Relaxed surfaces of InSb3Al2 (Amm2)

Miller indices refer to the conventional cell with roughly a = 8.8 Å, b = 4.4 Å, c = 19.8 Å. A slab's termination, or an adsorbate's site, needn't be the most stable one. Unless it was free, the lattice is the bulk crystal's, which may come from another functional.

A (001) slab (16 Al, 8 In and 24 Sb atoms), relaxed in r2SCAN+rVV10 with the first 28 atoms held:
48
Lattice="8.5689 0 0 0 8.886 0 0 0 34.4994" pbc="T T F"
Sb 0 2.222 12.371
Sb 0 6.665 12.371
Sb 4.284 2.222 12.842
Sb 4.284 6.665 12.842
Al 0 0 13.945
Al 0 4.443 13.945
Al 4.284 0 14.3
Al 4.284 4.443 14.3
Sb 2.051 0 15.657
Sb 6.518 0 15.657
Sb 2.051 4.443 15.657
Sb 6.518 4.443 15.657
In 1.401 2.222 17.25
In 7.167 2.222 17.25
In 1.401 6.665 17.25
In 7.167 6.665 17.25
Sb 2.84 2.222 19.691
Sb 5.729 2.222 19.691
Sb 2.84 6.665 19.691
Sb 5.729 6.665 19.691
Al 2.33 0 21.143
Al 6.239 0 21.143
Al 2.33 4.443 21.143
Al 6.239 4.443 21.143
Sb 0 0 22.451
Sb 0 4.443 22.451
Sb 4.284 0 22.922
Sb 4.284 4.443 22.922
Sb 2.625 0 9.418
Sb 5.943 0 9.423
Sb 2.625 4.443 9.418
Sb 5.943 4.443 9.423
In 0 0 9.536
In 0 4.443 9.536
Al 2.333 2.222 11.015
Al 6.237 2.222 11.018
Al 2.333 6.665 11.015
Al 6.237 6.665 11.018
Al -0.001 2.222 23.956
Al -0.001 6.665 23.956
Al 4.283 2.222 24.441
Al 4.283 6.665 24.441
Sb 1.95 2.222 25.864
Sb 6.617 2.222 25.864
Sb 1.95 6.665 25.864
Sb 6.617 6.665 25.864
In 8.567 0 26.049
In 8.567 4.443 26.049

A (001) slab (16 Al, 8 In and 24 Sb atoms), relaxed in r2SCAN+rVV10 with the first 28 atoms held:
48
Lattice="8.5689 0 0 0 8.886 0 0 0 34.4994" pbc="T T F"
Sb 0 2.222 12.371
Sb 0 6.665 12.371
Sb 4.284 2.222 12.842
Sb 4.284 6.665 12.842
Al 0 0 13.945
Al 0 4.443 13.945
Al 4.284 0 14.3
Al 4.284 4.443 14.3
Sb 2.051 0 15.657
Sb 6.518 0 15.657
Sb 2.051 4.443 15.657
Sb 6.518 4.443 15.657
In 1.401 2.222 17.25
In 7.167 2.222 17.25
In 1.401 6.665 17.25
In 7.167 6.665 17.25
Sb 2.84 2.222 19.691
Sb 5.729 2.222 19.691
Sb 2.84 6.665 19.691
Sb 5.729 6.665 19.691
Al 2.33 0 21.143
Al 6.239 0 21.143
Al 2.33 4.443 21.143
Al 6.239 4.443 21.143
Sb 0 0 22.451
Sb 0 4.443 22.451
Sb 4.284 0 22.922
Sb 4.284 4.443 22.922
Sb 2.685 0 9.409
Sb 5.884 0 9.409
Sb 2.685 4.443 9.409
Sb 5.884 4.443 9.409
In 0 0 9.537
In 0 4.443 9.537
Al 2.347 2.222 11.012
Al 6.222 2.222 11.012
Al 2.347 6.665 11.012
Al 6.222 6.665 11.012
Al 0 2.222 23.97
Al 0 6.665 23.97
Al 4.284 2.222 24.446
Al 4.284 6.665 24.446
Sb 1.95 2.222 25.869
Sb 6.619 2.222 25.869
Sb 1.95 6.665 25.869
Sb 6.619 6.665 25.869
In 0 0 26.137
In 0 4.443 26.137

A (001) slab (8 Al, 4 In and 12 Sb atoms), relaxed in r2SCAN+rVV10 with the first 12 atoms held:
24
Lattice="4.443 0 0 0 8.5689 0 0 0 32.0584" pbc="T T F"
Al 0 0 11.504
Al 0 4.284 11.859
Sb 0 2.051 13.216
Sb 0 6.518 13.216
In 2.222 1.401 14.809
In 2.222 7.167 14.809
Sb 2.222 2.84 17.25
Sb 2.222 5.729 17.25
Al 0 2.33 18.702
Al 0 6.239 18.702
Sb 0 0 20.01
Sb 0 4.284 20.481
Sb 0 2.891 7.229
Sb 0 5.687 7.221
Al 2.222 2.334 8.621
Al 2.222 6.235 8.619
Sb 2.222 0 9.926
Sb 2.222 4.286 10.434
Al 2.222 8.548 21.575
Al 2.222 4.241 21.973
Sb 2.222 1.984 23.346
Sb 2.222 6.527 23.341
In 0 8.017 24.563
In 0 2.239 25.577

A (001) slab (8 Al, 4 In and 12 Sb atoms), relaxed in r2SCAN+rVV10 with the first 12 atoms held:
24
Lattice="4.443 0 0 0 8.5689 0 0 0 32.0584" pbc="T T F"
Al 0 0 11.504
Al 0 4.284 11.859
Sb 0 2.051 13.216
Sb 0 6.518 13.216
In 2.222 1.401 14.809
In 2.222 7.167 14.809
Sb 2.222 2.84 17.25
Sb 2.222 5.729 17.25
Al 0 2.33 18.702
Al 0 6.239 18.702
Sb 0 0 20.01
Sb 0 4.284 20.481
Sb 0 2.893 7.203
Sb 0 5.684 7.202
Al 2.222 2.344 8.609
Al 2.222 6.23 8.608
Sb 2.222 0.002 9.921
Sb 2.222 4.287 10.434
Al 2.222 8.536 21.569
Al 2.222 4.27 21.986
Sb 2.222 1.972 23.328
Sb 2.222 6.549 23.381
In 0 8.161 24.464
In 0 2.49 25.431

A (010) slab (20 Al, 10 In and 30 Sb atoms), relaxed in r2SCAN+rVV10:
60
Lattice="8.5689 0 0 0 20.1594 0 0 0 23.226" pbc="T T F"
Sb 2.079 8.457 6.738
Sb 6.49 8.457 6.738
Sb 2.846 2.606 6.932
Sb 5.723 2.606 6.932
Sb 4.284 15.71 6.895
Sb 0 15.304 7.031
Al 0 7.089 7.629
Al 4.284 7.407 7.644
Al 2.285 14.262 7.782
Al 6.284 14.262 7.782
In 1.43 0.437 7.859
In 7.139 0.437 7.859
In 1.422 9.753 9.209
In 7.147 9.753 9.209
Al 2.326 3.731 9.318
Al 6.243 3.731 9.318
Al 0 16.68 9.345
Al 4.284 16.908 9.299
Sb 0 5.071 9.416
Sb 4.284 5.508 9.436
Sb 2.837 12.255 9.424
Sb 5.732 12.255 9.424
Sb 2.089 18.354 9.383
Sb 6.48 18.354 9.383
Sb 2.824 2.338 11.613
Sb 5.745 2.338 11.613
Al 0 6.654 11.613
Al 4.284 6.981 11.613
Sb 2.058 8.37 11.613
Sb 6.51 8.37 11.613
Al 2.305 13.757 11.613
Al 6.263 13.757 11.613
Sb 0 15.148 11.613
Sb 4.284 15.54 11.613
In 1.427 20 11.613
In 7.142 20 11.613
Sb 0 5.071 13.81
Sb 4.284 5.508 13.79
Sb 2.837 12.255 13.802
Sb 5.732 12.255 13.802
Sb 2.089 18.354 13.843
Sb 6.48 18.354 13.843
Al 2.326 3.731 13.908
Al 6.243 3.731 13.908
Al 0 16.68 13.881
Al 4.284 16.908 13.927
In 1.422 9.753 14.017
In 7.147 9.753 14.017
In 1.43 0.437 15.367
In 7.139 0.437 15.367
Al 2.285 14.262 15.444
Al 6.284 14.262 15.444
Al 0 7.089 15.597
Al 4.284 7.407 15.582
Sb 0 15.304 16.195
Sb 2.846 2.606 16.294
Sb 5.723 2.606 16.294
Sb 4.284 15.71 16.331
Sb 2.079 8.457 16.488
Sb 6.49 8.457 16.488

A (011) slab (12 Al, 6 In and 18 Sb atoms), relaxed in r2SCAN+rVV10 with the first 12 atoms held:
36
Lattice="8.5689 0 0 0 10.3216 0 0 0 26.1758" pbc="T T F"
Al 2.33 3.279 11.509
Al 6.239 3.279 11.509
Sb 0 4.556 11.79
Sb 4.284 5.016 11.892
In 1.401 9.321 12.84
In 7.167 9.321 12.84
Sb 2.84 1.383 13.366
Sb 5.729 1.383 13.366
Al 0 5.615 14.298
Al 4.284 5.962 14.375
Sb 2.051 7.287 14.667
Sb 6.518 7.287 14.667
Sb 0 5.667 7.445
Sb 4.284 6.176 7.388
In 1.598 9.889 7.832
In 6.971 9.889 7.832
Al 2.318 4.548 7.999
Al 6.251 4.548 7.999
Sb 2.848 2.166 9.085
Sb 5.721 2.166 9.085
Al 0 6.605 9.972
Al 4.284 6.894 9.992
Sb 2.061 8.292 10.292
Sb 6.508 8.292 10.292
Al 2.324 2.337 15.845
Al 6.245 2.337 15.845
Sb 0 3.616 16.153
Sb 4.284 4.054 16.218
In 1.43 8.145 17.332
In 7.139 8.145 17.332
Sb 2.928 0.279 17.457
Sb 5.641 0.279 17.457
Al 0 5.224 18.323
Al 4.284 5.531 18.38
Sb 2.079 6.351 19.483
Sb 6.49 6.351 19.483

A (011) slab (12 Al, 6 In and 18 Sb atoms), relaxed in r2SCAN+rVV10 with the first 12 atoms held:
36
Lattice="8.5689 0 0 0 10.3216 0 0 0 26.1758" pbc="T T F"
Al 2.33 3.279 11.509
Al 6.239 3.279 11.509
Sb 0 4.556 11.79
Sb 4.284 5.016 11.892
In 1.401 9.321 12.84
In 7.167 9.321 12.84
Sb 2.84 1.383 13.366
Sb 5.729 1.383 13.366
Al 0 5.615 14.298
Al 4.284 5.962 14.375
Sb 2.051 7.287 14.667
Sb 6.518 7.287 14.667
Sb 4.284 6.174 7.335
Sb 0 5.702 7.393
Al 2.307 4.56 7.937
Al 6.262 4.56 7.937
In 1.531 9.976 8.024
In 7.038 9.976 8.024
Sb 2.848 2.203 9.059
Sb 5.721 2.203 9.059
Al 0 6.564 9.949
Al 4.284 6.852 9.949
Sb 2.065 8.244 10.301
Sb 6.504 8.244 10.301
Al 2.331 2.299 15.869
Al 6.238 2.299 15.869
Sb 0 3.594 16.113
Sb 4.284 4.044 16.193
In 1.435 8.237 17.32
In 7.134 8.237 17.32
Sb 2.908 0.365 17.621
Sb 5.661 0.365 17.621
Al 0 5.233 18.257
Al 4.284 5.572 18.325
Sb 2.066 6.374 19.42
Sb 6.503 6.374 19.42
